Relaxed structures: Im-3m W(110) on P6/mmm YbSi2(11-20)

8 cells of W(110) on 2 of YbSi2(11-20), with [3-31] along [1-100]; the film is strained by +3.8% and −1.0% in the plane and −0.9% along its normal. The learned potential PET-MAD placed the film on the substrate, for up to three pairs of terminations. DFT then relaxed up to 6 Å on each side of the interface, with the rest of the substrate held and the rest of the film rigid, and the same atoms of each slab alone.

The interface (24 Si, 48 W and 12 Yb atoms), relaxed in r2SCAN+rVV10:
84
Lattice="0 6.9214 0 -8.382 0 0 0 0 38.4" pbc="T T F"
Si -6.287 1.189 7.564
Si -2.096 1.189 7.564
Yb -4.191 3.473 7.562
Yb 0 3.473 7.562
Si -6.288 5.762 7.559
Si -2.098 5.762 7.559
Yb -4.191 0.011 9.592
Yb -0.001 0.011 9.592
Si -6.29 2.3 9.61
Si -2.099 2.3 9.61
Si -6.289 4.644 9.607
Si -2.098 4.644 9.607
Si -6.286 1.166 11.648
Si -2.095 1.166 11.648
Si -6.279 5.763 11.649
Si -2.088 5.763 11.649
Yb -4.191 3.467 11.666
Yb 0 3.467 11.666
Yb -8.376 0.026 13.622
Si -6.31 2.32 13.621
Si -2.184 2.318 13.629
Si -6.254 4.608 13.622
Si -2 4.611 13.63
Yb -4.192 6.902 13.623
Si -6.216 1.194 15.614
Si -2.093 1.196 15.64
Si -6.357 5.737 15.614
Si -2.098 5.733 15.641
Yb -4.168 3.449 15.742
Yb -0.019 3.479 15.741
Yb -8.279 0.21 17.228
Yb -4.292 6.72 17.227
Si -2.334 1.841 17.888
Si -5.944 2.089 17.861
Si -6.625 4.842 17.86
Si -1.853 5.086 17.886
W -6.284 0.005 19.683
W -4.182 1.736 19.718
W -0.004 5.195 19.718
W -1.065 0.905 19.831
W -7.388 2.617 19.785
W -2.093 3.465 19.807
W -5.18 4.314 19.784
W -3.12 6.028 19.829
W -7.843 0.421 21.962
W -2.621 1.304 21.992
W -5.772 2.168 21.962
W -0.521 3.043 21.995
W -3.665 3.889 21.994
W -6.796 4.763 21.962
W -1.566 5.627 21.992
W -4.724 6.51 21.962
W -6.284 0.005 24.171
W -1.042 0.869 24.181
W -4.192 1.733 24.184
W -7.33 2.597 24.176
W -2.093 3.466 24.184
W -5.238 4.334 24.176
W -8.376 5.198 24.184
W -3.144 6.062 24.181
W -7.855 0.437 26.4
W -2.617 1.302 26.4
W -5.76 2.168 26.4
W -0.521 3.033 26.4
W -3.664 3.898 26.4
W -6.808 4.763 26.4
W -1.569 5.628 26.4
W -4.712 6.494 26.4
W -6.282 0.003 28.608
W -1.043 0.868 28.608
W -4.186 1.733 28.608
W -7.33 2.598 28.608
W -2.091 3.463 28.608
W -5.234 4.329 28.608
W -8.377 5.194 28.608
W -3.139 6.059 28.608
W -7.849 0.43 30.732
W -2.611 1.296 30.732
W -5.754 2.161 30.732
W -0.515 3.026 30.732
W -3.658 3.891 30.732
W -6.802 4.756 30.732
W -1.563 5.621 30.732
W -4.706 6.487 30.732

The slab of P6/mmm YbSi2(11-20) alone (24 Si and 12 Yb atoms), relaxed in r2SCAN+rVV10:
36
Lattice="0 6.9214 0 -8.382 0 0 0 0 24" pbc="T T F"
Si -6.287 1.189 6.912
Si -2.096 1.189 6.912
Yb -4.191 3.473 6.91
Yb 0 3.473 6.91
Si -6.288 5.762 6.906
Si -2.098 5.762 6.906
Yb -4.191 0.011 8.94
Yb -0.001 0.011 8.94
Si -6.29 2.3 8.958
Si -2.099 2.3 8.958
Si -6.289 4.644 8.954
Si -2.098 4.644 8.954
Si -6.286 1.166 10.996
Si -2.095 1.166 10.996
Yb -4.191 3.467 11.014
Yb 0 3.467 11.014
Si -6.279 5.763 10.997
Si -2.088 5.763 10.997
Yb -8.38 0.003 12.931
Yb -4.189 0.003 12.931
Si -6.277 2.311 12.972
Si -2.087 2.311 12.972
Si -6.296 4.615 12.971
Si -2.105 4.615 12.971
Si -6.291 1.177 14.985
Si -2.099 1.177 14.985
Yb -4.19 3.463 15.003
Yb 0.001 3.463 15.003
Si -6.28 5.748 14.985
Si -2.089 5.748 14.985
Yb -8.381 0.002 16.875
Yb -4.19 0.002 16.875
Si -6.285 2.267 17.038
Si -2.094 2.267 17.038
Si -6.287 4.658 17.038
Si -2.095 4.658 17.038

The strained slab of Im-3m W(110) alone (48 W atoms), relaxed in r2SCAN+rVV10:
48
Lattice="0 6.9214 0 -8.382 0 0 0 0 24" pbc="T T F"
W -6.283 0.008 6.524
W -1.045 0.873 6.524
W -4.188 1.738 6.524
W -7.331 2.603 6.524
W -2.092 3.469 6.524
W -5.236 4.333 6.524
W -8.379 5.199 6.524
W -3.14 6.064 6.524
W -7.856 0.44 8.666
W -2.617 1.305 8.666
W -5.76 2.17 8.666
W -0.522 3.036 8.666
W -3.665 3.901 8.666
W -6.808 4.766 8.666
W -1.569 5.631 8.666
W -4.713 6.496 8.666
W -6.285 0.008 10.891
W -1.046 0.873 10.89
W -4.189 1.738 10.89
W -7.333 2.603 10.89
W -2.094 3.468 10.89
W -5.237 4.333 10.89
W -8.38 5.199 10.89
W -3.142 6.064 10.89
W -7.857 0.441 13.107
W -2.618 1.306 13.107
W -5.762 2.171 13.107
W -0.523 3.036 13.107
W -3.666 3.901 13.107
W -6.809 4.767 13.107
W -1.571 5.632 13.107
W -4.714 6.497 13.107
W -6.284 0.006 15.316
W -1.045 0.871 15.316
W -4.188 1.737 15.316
W -7.331 2.602 15.316
W -2.093 3.467 15.316
W -5.236 4.332 15.316
W -8.379 5.197 15.316
W -3.14 6.062 15.316
W -7.851 0.434 17.44
W -2.612 1.299 17.44
W -5.755 2.164 17.44
W -0.517 3.03 17.44
W -3.66 3.895 17.44
W -6.803 4.76 17.44
W -1.565 5.625 17.44
W -4.708 6.49 17.44
